Relaxed surfaces of CaFe4As3 (Pnma)

Miller indices refer to the conventional cell with roughly a = 11.9 Å, b = 3.7 Å, c = 11.6 Å. A slab's termination, or an adsorbate's site, needn't be the most stable one. Unless it was free, the lattice is the bulk crystal's, which may come from another functional.

A (101) slab (12 As, 4 Ca and 16 Fe atoms, net moment 0.6 μB), relaxed in r2SCAN:
32
Lattice="3.875 0 0 0 16.5541 0 0 0 23.4997" pbc="T T F"
As 2.906 6.074 7.566
Fe 0.969 4.804 7.859
Ca 0.969 14.393 8.667
As 0.969 2.71 8.933
Fe 2.906 4.359 9.386
Ca 0.969 7.288 9.589
As 2.906 16.329 9.558
As 2.906 12.553 9.737
Fe 0.969 10.942 10.035
Fe 2.906 2.04 10.419
As 2.906 9.41 10.398
Fe 0.969 4.157 11.004
Fe 0.969 16.306 11.098
As 2.906 5.781 11.381
Fe 2.906 14.55 11.356
Fe 0.969 12.885 11.49
Fe 2.906 11.357 12.01
As 0.969 1.907 12.118
Fe 0.969 9.693 12.143
Fe 2.906 7.937 12.401
Fe 2.906 3.531 12.496
Fe 0.969 5.648 13.08
As 0.969 14.832 13.101
Fe 2.906 13.3 13.465
As 0.969 11.689 13.763
Ca 2.906 0.4 13.911
As 0.969 7.913 13.942
Fe 0.969 3.329 14.114
As 2.906 4.978 14.567
Ca 2.906 9.85 14.832
Fe 2.906 2.884 15.641
As 0.969 1.614 15.933

A (101) slab with Cl added as an adsorbate (24 As, 8 Ca, 1 Cl and 32 Fe atoms, net moment 1.1 μB), relaxed in r2SCAN with the first 42 atoms held:
65
Lattice="7.7501 0 0 0 16.5541 0 0 0 23.4997" pbc="T T F"
As 2.906 6.074 6.316
As 6.781 6.074 6.316
Fe 0.969 4.804 6.609
Fe 4.844 4.804 6.609
Ca 0.969 14.393 7.417
Ca 4.844 14.393 7.417
As 0.969 2.71 7.683
As 4.844 2.71 7.683
Fe 2.906 4.359 8.136
Fe 6.781 4.359 8.136
Ca 0.969 7.288 8.339
Ca 4.844 7.288 8.339
As 2.906 16.329 8.308
As 6.781 16.329 8.308
As 2.906 12.553 8.487
As 6.781 12.553 8.487
Fe 0.969 10.942 8.785
Fe 4.844 10.942 8.785
As 2.906 9.41 9.148
As 6.781 9.41 9.148
Fe 2.906 2.04 9.169
Fe 6.781 2.04 9.169
Fe 0.969 4.157 9.754
Fe 4.844 4.157 9.754
Fe 0.969 16.306 9.848
Fe 4.844 16.306 9.848
As 2.906 5.781 10.131
As 6.781 5.781 10.131
Fe 2.906 14.55 10.106
Fe 6.781 14.55 10.106
Fe 0.969 12.885 10.24
Fe 4.844 12.885 10.24
Fe 2.906 11.357 10.76
Fe 6.781 11.357 10.76
As 0.969 1.907 10.868
As 4.844 1.907 10.868
Fe 0.969 9.693 10.893
Fe 4.844 9.693 10.893
Fe 2.906 3.531 11.246
Fe 6.781 3.531 11.246
Fe 2.906 7.937 11.151
Fe 6.781 7.937 11.151
Fe 0.969 5.643 11.813
Fe 4.844 5.681 11.836
As 0.969 14.823 11.854
As 4.844 14.834 11.858
Fe 2.925 13.301 12.21
Fe 6.763 13.301 12.21
As 0.969 11.704 12.44
As 4.844 11.638 12.517
As 0.969 7.894 12.623
Ca 2.906 0.39 12.663
Ca 6.782 0.39 12.663
As 4.844 7.956 12.7
Fe 0.969 3.33 12.863
Fe 4.844 3.338 12.862
As 2.905 4.992 13.31
As 6.783 4.992 13.31
Ca 2.783 9.851 13.824
Ca 6.905 9.851 13.824
Fe 2.906 2.899 14.398
Fe 6.781 2.899 14.398
As 0.969 1.615 14.671
As 4.844 1.618 14.67
Cl 0.969 10.043 15.78

A (101) slab (24 As, 8 Ca and 32 Fe atoms, net moment 1.1 μB), relaxed in r2SCAN with the first 42 atoms held:
64
Lattice="7.7501 0 0 0 16.5541 0 0 0 23.4997" pbc="T T F"
As 2.906 6.074 6.316
As 6.781 6.074 6.316
Fe 0.969 4.804 6.609
Fe 4.844 4.804 6.609
Ca 0.969 14.393 7.417
Ca 4.844 14.393 7.417
As 0.969 2.71 7.683
As 4.844 2.71 7.683
Fe 2.906 4.359 8.136
Fe 6.781 4.359 8.136
Ca 0.969 7.288 8.339
Ca 4.844 7.288 8.339
As 2.906 16.329 8.308
As 6.781 16.329 8.308
As 2.906 12.553 8.487
As 6.781 12.553 8.487
Fe 0.969 10.942 8.785
Fe 4.844 10.942 8.785
As 2.906 9.41 9.148
As 6.781 9.41 9.148
Fe 2.906 2.04 9.169
Fe 6.781 2.04 9.169
Fe 0.969 4.157 9.754
Fe 4.844 4.157 9.754
Fe 0.969 16.306 9.848
Fe 4.844 16.306 9.848
As 2.906 5.781 10.131
As 6.781 5.781 10.131
Fe 2.906 14.55 10.106
Fe 6.781 14.55 10.106
Fe 0.969 12.885 10.24
Fe 4.844 12.885 10.24
Fe 2.906 11.357 10.76
Fe 6.781 11.357 10.76
As 0.969 1.907 10.868
As 4.844 1.907 10.868
Fe 0.969 9.693 10.893
Fe 4.844 9.693 10.893
Fe 2.906 3.531 11.246
Fe 6.781 3.531 11.246
Fe 2.906 7.937 11.151
Fe 6.781 7.937 11.151
Fe 0.969 5.647 11.83
Fe 4.844 5.65 11.83
As 0.969 14.832 11.852
As 4.844 14.831 11.852
Fe 2.906 13.299 12.214
Fe 6.781 13.299 12.214
As 0.969 11.691 12.511
As 4.844 11.69 12.509
Ca 2.906 0.402 12.663
Ca 6.781 0.402 12.663
As 0.969 7.915 12.692
As 4.844 7.915 12.693
Fe 0.969 3.33 12.863
Fe 4.844 3.33 12.864
As 2.907 4.978 13.318
As 6.781 4.978 13.318
Ca 2.905 9.854 13.58
Ca 6.782 9.854 13.58
Fe 2.907 2.884 14.39
Fe 6.781 2.884 14.39
As 0.969 1.616 14.684
As 4.844 1.615 14.685

A (101) slab with H added as an adsorbate (24 As, 8 Ca, 32 Fe and 1 H atoms, net moment 0.3 μB), relaxed in r2SCAN with the first 42 atoms held:
65
Lattice="7.7501 0 0 0 16.5541 0 0 0 23.4997" pbc="T T F"
As 2.906 6.074 6.316
As 6.781 6.074 6.316
Fe 0.969 4.804 6.609
Fe 4.844 4.804 6.609
Ca 0.969 14.393 7.417
Ca 4.844 14.393 7.417
As 0.969 2.71 7.683
As 4.844 2.71 7.683
Fe 2.906 4.359 8.136
Fe 6.781 4.359 8.136
Ca 0.969 7.288 8.339
Ca 4.844 7.288 8.339
As 2.906 16.329 8.308
As 6.781 16.329 8.308
As 2.906 12.553 8.487
As 6.781 12.553 8.487
Fe 0.969 10.942 8.785
Fe 4.844 10.942 8.785
As 2.906 9.41 9.148
As 6.781 9.41 9.148
Fe 2.906 2.04 9.169
Fe 6.781 2.04 9.169
Fe 0.969 4.157 9.754
Fe 4.844 4.157 9.754
Fe 0.969 16.306 9.848
Fe 4.844 16.306 9.848
As 2.906 5.781 10.131
As 6.781 5.781 10.131
Fe 2.906 14.55 10.106
Fe 6.781 14.55 10.106
Fe 0.969 12.885 10.24
Fe 4.844 12.885 10.24
Fe 2.906 11.357 10.76
Fe 6.781 11.357 10.76
As 0.969 1.907 10.868
As 4.844 1.907 10.868
Fe 0.969 9.693 10.893
Fe 4.844 9.693 10.893
Fe 2.906 3.531 11.246
Fe 6.781 3.531 11.246
Fe 2.906 7.937 11.151
Fe 6.781 7.937 11.151
Fe 0.967 5.654 11.835
Fe 4.846 5.654 11.835
As 0.964 14.817 11.845
As 4.848 14.817 11.845
Fe 6.781 13.298 12.207
Fe 2.906 13.345 12.266
As 0.976 11.703 12.496
As 4.837 11.703 12.496
Ca 2.906 0.322 12.722
Ca 6.781 0.394 12.655
As 0.97 7.923 12.694
As 4.842 7.923 12.694
Fe 0.971 3.329 12.86
Fe 4.842 3.329 12.86
As 2.906 4.982 13.317
As 6.781 4.976 13.318
Ca 2.906 9.876 13.589
Ca 6.781 9.874 13.571
H 2.906 13.755 13.782
Fe 2.906 2.884 14.386
Fe 6.781 2.877 14.382
As 0.97 1.609 14.677
As 4.843 1.609 14.677

A (101) slab with N added as an adsorbate (24 As, 8 Ca, 32 Fe and 1 N atoms, net moment 0.7 μB), relaxed in r2SCAN with the first 42 atoms held:
65
Lattice="7.7501 0 0 0 16.5541 0 0 0 23.4997" pbc="T T F"
As 2.906 6.074 6.316
As 6.781 6.074 6.316
Fe 0.969 4.804 6.609
Fe 4.844 4.804 6.609
Ca 0.969 14.393 7.417
Ca 4.844 14.393 7.417
As 0.969 2.71 7.683
As 4.844 2.71 7.683
Fe 2.906 4.359 8.136
Fe 6.781 4.359 8.136
Ca 0.969 7.288 8.339
Ca 4.844 7.288 8.339
As 2.906 16.329 8.308
As 6.781 16.329 8.308
As 2.906 12.553 8.487
As 6.781 12.553 8.487
Fe 0.969 10.942 8.785
Fe 4.844 10.942 8.785
As 2.906 9.41 9.148
As 6.781 9.41 9.148
Fe 2.906 2.04 9.169
Fe 6.781 2.04 9.169
Fe 0.969 4.157 9.754
Fe 4.844 4.157 9.754
Fe 0.969 16.306 9.848
Fe 4.844 16.306 9.848
As 2.906 5.781 10.131
As 6.781 5.781 10.131
Fe 2.906 14.55 10.106
Fe 6.781 14.55 10.106
Fe 0.969 12.885 10.24
Fe 4.844 12.885 10.24
Fe 2.906 11.357 10.76
Fe 6.781 11.357 10.76
As 0.969 1.907 10.868
As 4.844 1.907 10.868
Fe 0.969 9.693 10.893
Fe 4.844 9.693 10.893
Fe 2.906 3.531 11.246
Fe 6.781 3.531 11.246
Fe 2.906 7.937 11.151
Fe 6.781 7.937 11.151
Fe 4.844 5.637 11.812
Fe 0.969 5.622 11.86
As 0.969 14.843 11.86
As 4.844 14.82 11.851
Fe 2.901 13.302 12.212
Fe 6.786 13.302 12.212
As 0.969 11.689 12.51
As 4.844 11.69 12.509
Ca 2.941 0.393 12.617
Ca 6.746 0.393 12.617
As 0.969 7.916 12.684
As 4.844 7.915 12.688
Fe 0.969 3.266 12.874
Fe 4.844 3.354 12.891
As 2.923 4.977 13.319
As 6.764 4.977 13.319
Ca 2.906 9.848 13.582
Ca 6.782 9.848 13.582
Fe 2.777 2.879 14.452
Fe 6.911 2.879 14.452
As 4.844 1.69 14.682
As 0.969 1.155 14.875
N 0.969 3.066 14.957

A (101) slab with N added as an adsorbate (24 As, 8 Ca, 32 Fe and 1 N atoms, net moment 0.6 μB), relaxed in r2SCAN with the first 42 atoms held:
65
Lattice="7.7501 0 0 0 16.5541 0 0 0 23.4997" pbc="T T F"
As 2.906 6.074 6.316
As 6.781 6.074 6.316
Fe 0.969 4.804 6.609
Fe 4.844 4.804 6.609
Ca 0.969 14.393 7.417
Ca 4.844 14.393 7.417
As 0.969 2.71 7.683
As 4.844 2.71 7.683
Fe 2.906 4.359 8.136
Fe 6.781 4.359 8.136
Ca 0.969 7.288 8.339
Ca 4.844 7.288 8.339
As 2.906 16.329 8.308
As 6.781 16.329 8.308
As 2.906 12.553 8.487
As 6.781 12.553 8.487
Fe 0.969 10.942 8.785
Fe 4.844 10.942 8.785
As 2.906 9.41 9.148
As 6.781 9.41 9.148
Fe 2.906 2.04 9.169
Fe 6.781 2.04 9.169
Fe 0.969 4.157 9.754
Fe 4.844 4.157 9.754
Fe 0.969 16.306 9.848
Fe 4.844 16.306 9.848
As 2.906 5.781 10.131
As 6.781 5.781 10.131
Fe 2.906 14.55 10.106
Fe 6.781 14.55 10.106
Fe 0.969 12.885 10.24
Fe 4.844 12.885 10.24
Fe 2.906 11.357 10.76
Fe 6.781 11.357 10.76
As 0.969 1.907 10.868
As 4.844 1.907 10.868
Fe 0.969 9.693 10.893
Fe 4.844 9.693 10.893
Fe 2.906 3.531 11.246
Fe 6.781 3.531 11.246
Fe 2.906 7.937 11.151
Fe 6.781 7.937 11.151
Fe 0.969 5.608 11.832
Fe 4.844 5.669 11.836
As 0.969 14.827 11.86
As 4.844 14.836 11.857
Fe 2.923 13.311 12.211
Fe 6.765 13.311 12.211
As 0.969 11.714 12.459
As 4.844 11.659 12.5
As 0.969 7.85 12.637
Ca 2.905 0.391 12.664
Ca 6.783 0.391 12.664
As 4.844 7.933 12.697
Fe 0.969 3.318 12.867
Fe 4.844 3.34 12.862
As 2.9 4.995 13.303
As 6.788 4.995 13.303
Ca 2.828 9.806 13.771
Ca 6.859 9.806 13.771
N 0.969 8.678 14.208
Fe 2.905 2.899 14.397
Fe 6.782 2.899 14.397
As 0.969 1.62 14.695
As 4.844 1.622 14.679

A (101) slab with As24Fe24 beyond the crystal's formula (48 As, 8 Ca and 56 Fe atoms, net moment 2.8 μB), relaxed in r2SCAN:
112
Lattice="3.875 0 0 0 33.1082 0 0 0 31.6733" pbc="T T F"
As 1.038 5.089 8.427
As 1.038 21.643 8.427
As 1.038 2.684 8.747
As 1.038 19.238 8.747
Fe 2.975 4.24 9.496
As 2.975 16.202 9.512
Fe 2.975 20.794 9.496
As 2.975 32.756 9.512
As 2.975 12.565 9.861
As 2.975 29.119 9.861
Fe 2.975 1.936 10.419
Fe 2.975 18.49 10.419
As 2.975 9.439 10.61
As 2.975 25.994 10.61
Fe 1.038 4.088 10.947
Fe 1.038 16.31 10.918
Fe 1.038 20.642 10.947
Fe 1.038 32.864 10.918
As 2.975 5.785 11.301
Fe 2.975 14.554 11.313
As 2.975 22.34 11.301
Fe 2.975 31.108 11.313
Fe 1.038 12.944 11.353
Fe 1.038 29.498 11.353
Fe 2.975 11.419 11.976
Fe 2.975 27.973 11.976
As 1.038 1.871 12.147
Fe 1.038 9.634 12.094
As 1.038 18.425 12.147
Fe 1.038 26.188 12.094
Fe 2.975 3.514 12.444
Fe 2.975 20.068 12.444
Fe 2.975 7.86 12.505
Fe 2.975 24.415 12.505
As 1.038 14.91 12.889
As 1.038 31.464 12.889
Fe 1.038 5.613 13.048
Fe 1.038 22.167 13.048
Fe 2.975 13.389 13.51
Fe 2.975 29.944 13.51
As 1.038 11.64 13.575
As 1.038 28.194 13.575
Ca 2.975 0.312 13.948
Ca 2.975 16.866 13.948
As 1.038 7.872 13.954
As 1.038 24.426 13.954
Fe 1.038 3.321 14.137
Fe 1.038 19.875 14.137
As 2.975 4.922 14.492
As 2.975 21.476 14.492
Ca 2.975 9.828 15.153
Ca 2.975 26.382 15.153
Fe 1.038 12.784 15.689
Fe 1.038 29.339 15.689
As 2.975 14.252 15.794
As 2.975 30.806 15.794
As 1.038 1.517 15.879
As 1.038 18.071 15.879
Fe 2.975 2.984 15.985
Fe 2.975 19.539 15.985
Ca 1.038 5.941 16.521
Ca 1.038 22.495 16.521
As 1.038 10.847 17.182
As 1.038 27.401 17.182
Fe 2.975 12.448 17.537
Fe 2.975 29.002 17.537
As 2.975 7.897 17.719
Ca 1.038 15.457 17.725
As 2.975 24.451 17.719
Ca 1.038 32.011 17.725
As 2.975 4.129 18.099
As 2.975 20.683 18.099
Fe 1.038 2.379 18.163
Fe 1.038 18.934 18.163
Fe 2.975 10.156 18.625
Fe 2.975 26.71 18.625
As 2.975 0.859 18.785
As 2.975 17.413 18.785
Fe 1.038 7.908 19.169
Fe 1.038 12.255 19.23
Fe 1.038 24.463 19.169
Fe 1.038 28.809 19.23
As 2.975 13.898 19.526
As 2.975 30.452 19.526
Fe 2.975 6.135 19.579
Fe 2.975 22.689 19.579
Fe 1.038 4.35 19.697
Fe 1.038 20.904 19.697
Fe 2.975 2.825 20.321
Fe 2.975 19.379 20.321
Fe 1.038 1.215 20.361
As 1.038 9.983 20.373
Fe 1.038 17.769 20.361
As 1.038 26.538 20.373
Fe 2.975 11.681 20.726
Fe 2.975 28.235 20.726
Fe 2.975 16.013 20.755
Fe 2.975 32.568 20.755
As 1.038 6.329 21.063
As 1.038 22.884 21.063
Fe 1.038 13.833 21.254
Fe 1.038 30.387 21.254
As 1.038 3.204 21.812
As 1.038 19.759 21.812
Fe 1.038 11.529 22.177
As 1.038 16.121 22.162
Fe 1.038 28.083 22.177
As 1.038 32.675 22.162
As 2.975 13.085 22.926
As 2.975 29.639 22.926
As 2.975 10.68 23.247
As 2.975 27.234 23.247

A (101) slab with As10Fe12 beyond the crystal's formula (22 As, 4 Ca and 28 Fe atoms, net moment 10.7 μB), relaxed in r2SCAN:
54
Lattice="3.875 0 0 0 16.5541 0 0 0 28.8881" pbc="T T F"
As 0.969 2.57 7.809
As 2.906 16.142 8.037
As 2.906 12.522 8.408
Fe 0.969 10.915 8.711
Fe 2.906 1.779 9.041
As 2.906 9.364 9.13
Fe 0.969 16.301 9.453
Fe 0.969 4.156 9.627
As 2.906 5.724 9.813
Fe 2.906 14.532 9.867
Fe 0.969 12.902 10.049
As 0.969 1.848 10.731
Fe 2.906 11.374 10.682
Fe 0.969 9.658 10.791
Fe 2.906 7.816 11.042
Fe 2.906 3.484 11.071
As 0.969 14.915 11.439
Fe 0.969 5.607 11.618
Fe 2.906 13.416 12.127
As 0.969 11.651 12.296
As 0.969 7.872 12.527
Ca 2.906 0.272 12.555
Fe 0.969 3.301 12.728
As 2.906 4.924 13.068
Ca 2.906 9.777 13.813
Fe 0.969 12.81 14.4
As 2.906 14.277 14.423
As 0.969 1.492 14.465
Fe 2.906 2.959 14.488
Ca 0.969 5.992 15.075
As 0.969 10.845 15.82
Fe 2.906 12.468 16.16
Ca 0.969 15.497 16.333
As 2.906 7.897 16.361
As 2.906 4.118 16.592
Fe 0.969 2.353 16.761
Fe 2.906 10.161 17.271
As 2.906 0.854 17.45
Fe 0.969 7.953 17.846
Fe 0.969 12.285 17.818
Fe 2.906 6.111 18.097
Fe 0.969 4.395 18.206
As 2.906 13.921 18.158
Fe 2.906 2.867 18.839
Fe 0.969 1.237 19.021
As 0.969 10.045 19.075
Fe 2.906 11.613 19.261
Fe 2.906 16.022 19.435
As 0.969 6.405 19.758
Fe 0.969 13.99 19.847
Fe 2.906 4.854 20.178
As 0.969 3.247 20.481
As 0.969 16.181 20.851
As 2.906 13.199 21.079

A (101) slab with As20Fe26 beyond the crystal's formula (44 As, 8 Ca and 58 Fe atoms, net moment 16.9 μB), relaxed in r2SCAN:
110
Lattice="7.7501 0 0 0 16.5541 0 0 0 28.8881" pbc="T T F"
As 0.967 2.74 7.638
As 4.846 2.735 7.641
As 6.784 16.168 8.008
Fe 6.78 4.014 8.121
As 2.901 16.209 8.09
As 2.906 12.527 8.394
As 6.781 12.516 8.392
Fe 0.978 10.914 8.692
Fe 4.834 10.901 8.695
Fe 6.783 1.801 9.033
Fe 2.904 1.922 9.04
As 2.901 9.36 9.122
As 6.786 9.37 9.094
Fe 0.954 16.308 9.469
Fe 4.856 16.311 9.459
Fe 1.032 4.116 9.659
Fe 4.782 4.112 9.661
As 2.912 5.714 9.847
As 6.776 5.77 9.773
Fe 6.785 14.532 9.839
Fe 2.901 14.533 9.852
Fe 0.967 12.891 10.044
Fe 4.843 12.888 10.03
As 0.964 1.842 10.741
As 4.849 1.841 10.742
Fe 2.902 11.37 10.667
Fe 6.782 11.363 10.665
Fe 4.849 9.64 10.78
Fe 0.961 9.669 10.777
Fe 6.782 3.507 11.02
Fe 2.931 7.821 11.041
Fe 6.754 7.854 11.017
Fe 2.907 3.454 11.141
As 0.968 14.904 11.433
As 4.843 14.903 11.42
Fe 0.962 5.587 11.617
Fe 4.852 5.591 11.624
Fe 2.908 13.407 12.121
Fe 6.778 13.404 12.119
As 0.968 11.647 12.298
As 4.843 11.639 12.274
Ca 6.78 0.277 12.55
As 0.964 7.871 12.494
As 4.849 7.862 12.543
Ca 2.907 0.274 12.552
Fe 0.963 3.3 12.741
Fe 4.851 3.301 12.742
As 6.783 4.902 13.078
As 2.906 4.954 13.083
Ca 2.91 9.759 13.811
Ca 6.777 9.767 13.8
Fe 0.969 12.797 14.426
Fe 4.843 12.82 14.353
As 2.902 14.276 14.41
As 6.785 14.275 14.409
As 0.973 1.493 14.478
As 4.84 1.493 14.479
Fe 6.782 2.949 14.535
Fe 2.906 2.972 14.462
Ca 0.965 6.01 15.077
Ca 4.849 6.002 15.088
As 0.969 10.815 15.805
As 4.842 10.867 15.81
Fe 2.912 12.469 16.147
Fe 6.774 12.468 16.146
As 6.776 7.907 16.345
Ca 0.968 15.495 16.336
Ca 4.845 15.492 16.338
As 2.911 7.898 16.394
As 2.907 4.122 16.59
As 6.783 4.13 16.615
Fe 0.967 2.362 16.768
Fe 4.847 2.365 16.769
Fe 2.913 10.182 17.271
Fe 6.773 10.178 17.264
As 2.907 0.865 17.455
As 6.783 0.866 17.468
Fe 0.968 12.315 17.748
Fe 0.944 7.948 17.847
Fe 4.871 7.915 17.871
Fe 4.844 12.262 17.868
Fe 2.914 6.1 18.111
Fe 6.776 6.129 18.108
As 2.911 13.927 18.147
As 6.776 13.928 18.147
Fe 0.973 4.399 18.221
Fe 4.843 4.406 18.223
Fe 2.908 2.877 18.844
Fe 6.782 2.881 18.858
Fe 0.974 1.236 19.037
Fe 4.84 1.237 19.049
As 0.963 10.055 19.041
As 4.849 9.999 19.115
Fe 2.843 11.653 19.229
Fe 6.843 11.657 19.227
Fe 2.921 16.015 19.419
Fe 6.769 16.012 19.429
As 0.974 6.409 19.766
As 4.839 6.399 19.794
Fe 0.971 13.847 19.848
Fe 4.842 13.968 19.855
Fe 2.897 4.855 20.196
Fe 6.792 4.868 20.193
As 0.969 3.242 20.495
As 4.845 3.252 20.496
Fe 4.845 11.755 20.767
As 0.974 16.114 20.798
As 4.841 16.155 20.88
As 6.78 13.034 21.247
As 2.908 13.028 21.25

A (101) slab with As12Fe8 beyond the crystal's formula (48 As, 12 Ca and 56 Fe atoms, net moment 1.5 μB), relaxed in r2SCAN:
116
Lattice="7.7501 0 0 0 16.5541 0 0 0 31.6733" pbc="T T F"
As 3.659 5.687 7.55
As 6.031 5.689 7.552
As 0.969 3.104 8.889
As 4.844 2.8 8.998
Fe 3.006 4.316 9.406
Fe 6.681 4.316 9.406
As 2.903 16.317 9.462
As 6.785 16.316 9.463
Ca 0.969 7.269 9.57
Ca 4.844 7.396 9.777
As 2.909 12.691 9.758
As 6.779 12.692 9.758
Fe 2.879 2.016 10.416
Fe 6.809 2.015 10.417
As 2.861 9.43 10.552
As 6.827 9.43 10.551
Fe 0.969 16.387 10.873
Fe 4.844 16.374 10.877
Fe 4.843 4.098 11.12
Fe 0.97 4.156 11.08
Fe 0.969 13.033 11.257
Fe 4.844 13.04 11.256
Fe 2.904 14.638 11.252
Fe 6.783 14.637 11.253
As 2.904 5.763 11.372
As 6.784 5.762 11.372
Fe 2.908 11.455 11.843
Fe 6.779 11.455 11.843
Fe 0.969 9.597 12.141
Fe 4.844 9.609 12.132
As 0.968 1.893 12.163
As 4.844 1.869 12.188
Fe 2.901 3.506 12.536
Fe 6.787 3.506 12.536
Fe 2.903 7.864 12.538
Fe 6.785 7.865 12.536
As 0.969 14.965 12.84
As 4.844 14.956 12.848
Fe 0.968 5.599 13.135
Fe 4.844 5.608 13.146
Fe 2.904 13.422 13.422
Fe 6.784 13.42 13.423
As 0.969 11.665 13.456
As 4.843 11.67 13.454
Ca 2.904 0.319 13.986
Ca 6.784 0.317 13.987
As 0.968 7.881 14.01
As 4.845 7.893 14.001
Fe 0.968 3.306 14.215
Fe 4.844 3.305 14.21
As 2.905 4.899 14.591
As 6.782 4.898 14.593
Ca 2.904 9.858 15.094
Ca 6.784 9.863 15.092
Fe 0.971 12.789 15.59
Fe 4.842 12.789 15.59
As 2.906 14.255 15.724
As 6.782 14.253 15.727
As 0.969 1.514 15.949
As 4.844 1.516 15.946
Fe 2.904 2.98 16.083
Fe 6.783 2.98 16.084
Ca 0.971 5.911 16.579
Ca 4.841 5.906 16.582
As 0.97 10.87 17.082
As 4.843 10.871 17.08
Fe 2.907 12.463 17.459
Fe 6.781 12.464 17.463
As 2.907 7.888 17.664
As 6.78 7.876 17.672
Ca 0.971 15.45 17.688
Ca 4.842 15.452 17.686
As 2.906 4.104 18.217
As 6.782 4.099 18.219
Fe 0.971 2.347 18.252
Fe 4.841 2.349 18.25
Fe 2.907 10.17 18.538
Fe 6.781 10.161 18.527
As 2.906 0.804 18.834
As 6.781 0.813 18.825
Fe 0.972 7.904 19.136
Fe 4.841 7.904 19.137
Fe 0.974 12.263 19.137
Fe 4.839 12.263 19.137
Fe 2.906 6.172 19.532
Fe 6.781 6.16 19.542
As 2.907 13.876 19.51
As 6.781 13.899 19.485
Fe 0.967 4.314 19.83
Fe 4.846 4.314 19.83
As 0.971 10.006 20.302
As 4.841 10.007 20.301
Fe 0.971 1.131 20.421
Fe 4.842 1.131 20.42
Fe 2.906 2.736 20.416
Fe 6.781 2.729 20.418
Fe 2.906 11.613 20.593
Fe 6.782 11.671 20.553
Fe 2.906 15.937 20.8
Fe 6.781 15.949 20.797
As 1.014 6.339 21.121
As 4.798 6.339 21.122
Fe 0.996 13.753 21.257
Fe 4.817 13.754 21.256
As 0.966 3.078 21.915
As 4.846 3.077 21.915
Ca 6.781 8.373 21.896
Ca 2.906 8.5 22.103
As 0.973 16.006 22.211
As 4.84 16.007 22.211
Fe 0.869 11.453 22.268
Fe 4.944 11.453 22.267
As 6.782 12.969 22.675
As 2.906 12.665 22.785
As 0.217 10.082 24.123
As 5.594 10.08 24.121

A (101) slab with As6Fe6 beyond the crystal's formula (24 As, 6 Ca and 30 Fe atoms, net moment 7.1 μB), relaxed in r2SCAN:
60
Lattice="3.875 0 0 0 16.5541 0 0 0 31.7744" pbc="T T F"
As 2.906 6.091 7.694
Fe 0.969 4.799 7.943
As 0.969 2.661 8.982
Fe 2.906 4.317 9.44
As 2.906 16.254 9.547
Ca 0.969 7.428 9.663
As 2.906 12.661 9.868
Fe 2.906 1.959 10.454
As 2.906 9.491 10.631
Fe 0.969 4.126 11.031
Fe 0.969 16.328 10.967
As 2.906 5.79 11.409
Fe 0.969 13.017 11.37
Fe 2.906 14.603 11.365
Fe 2.906 11.466 11.974
As 0.969 1.88 12.188
Fe 0.969 9.63 12.211
Fe 2.906 3.514 12.518
Fe 2.906 7.88 12.578
As 0.969 14.939 12.953
Fe 0.969 5.62 13.13
Fe 2.906 13.414 13.547
As 0.969 11.659 13.582
Ca 2.906 0.323 14.007
As 0.969 7.884 14.045
Fe 0.969 3.303 14.207
As 2.906 4.905 14.572
Ca 2.906 9.846 15.194
Fe 0.969 12.785 15.716
As 2.906 14.257 15.831
As 0.969 1.512 15.943
Fe 2.906 2.984 16.059
Ca 0.969 5.923 16.58
As 0.969 10.864 17.203
Fe 2.906 12.466 17.568
As 2.906 7.885 17.729
Ca 0.969 15.446 17.768
Fe 0.969 2.355 18.227
As 2.906 4.11 18.192
Fe 2.906 10.149 18.644
As 2.906 0.829 18.822
Fe 0.969 7.889 19.196
Fe 0.969 12.255 19.256
Fe 2.906 6.139 19.564
As 2.906 13.889 19.586
Fe 0.969 4.303 19.8
Fe 0.969 1.166 20.41
Fe 2.906 2.752 20.405
As 0.969 9.979 20.366
Fe 2.906 11.643 20.743
Fe 2.906 15.995 20.807
As 0.969 6.278 21.144
Fe 0.969 13.81 21.32
As 0.969 3.108 21.906
Ca 2.906 8.341 22.111
As 0.969 16.069 22.227
Fe 0.969 11.452 22.334
As 2.906 13.108 22.792
Fe 2.906 10.97 23.832
As 0.969 9.678 24.08
